Relaxed crystal structures

Ba6ZrO8 (Fm-3m), relaxed in r2SCAN:
{"group": "Fm-3m", "cell": {"a": 10.775}, "sites": [["Ba", "24d", 0, 0.25, 0.25], ["Zr", "4a", 0, 0, 0], ["O", "8c", 0.25, 0.25, 0.25], ["O", "24e", 0.2005, 0, 0]]}

Ba3Lu4O9 (R3), relaxed in r2SCAN:
{"group": "R3", "cell": {"a": 5.999, "c": 24.866}, "sites": [["Ba", "3a", 0, 0, 0], ["Ba", "3a", 0, 0, 0.1617], ["Ba", "3a", 0, 0, 0.5829], ["Lu", "3a", 0, 0, 0.2987], ["Lu", "3a", 0, 0, 0.4233], ["Lu", "3a", 0, 0, 0.7373], ["Lu", "3a", 0, 0, 0.8623], ["O", "9b", 0.0009, 0.5412, 0.5808], ["O", "9b", 0.0137, 0.443, 0.0247], ["O", "9b", 0.1134, 0.7646, 0.4683]]}

Ba2ZnO3 (C2/c), relaxed in r2SCAN:
{"group": "C2/c", "cell": {"a": 5.849, "b": 11.374, "c": 12.585, "beta": 93.29}, "sites": [["Ba", "8f", 0.2336, 0.2051, 0.3474], ["Ba", "8f", 0.2409, 0.1037, 0.925], ["Zn", "8f", 0.2294, 0.4983, 0.8362], ["O", "4e", 0, 0.003, 0.25], ["O", "4e", 0, 0.4063, 0.25], ["O", "8f", 0.1818, 0.3297, 0.8669], ["O", "8f", 0.2271, 0.0985, 0.5352]]}

Ba3Hf2O7 (I4/mmm), relaxed in r2SCAN:
{"group": "I4/mmm", "cell": {"a": 4.174, "c": 21.815}, "sites": [["Ba", "2a", 0, 0, 0], ["Ba", "4e", 0, 0, 0.1861], ["Hf", "4e", 0, 0, 0.4032], ["O", "2b", 0, 0, 0.5], ["O", "4e", 0, 0, 0.3078], ["O", "8g", 0, 0.5, 0.0958]]}

BaCu2O2 (I41/amd), relaxed in r2SCAN:
{"group": "I4_1/amd", "origin": 2, "cell": {"a": 5.729, "c": 10.033}, "sites": [["Ba", "4a", 0, 0.75, 0.125], ["Cu", "8d", 0, 0, 0.5], ["O", "8e", 0, 0.25, 0.1372]]}
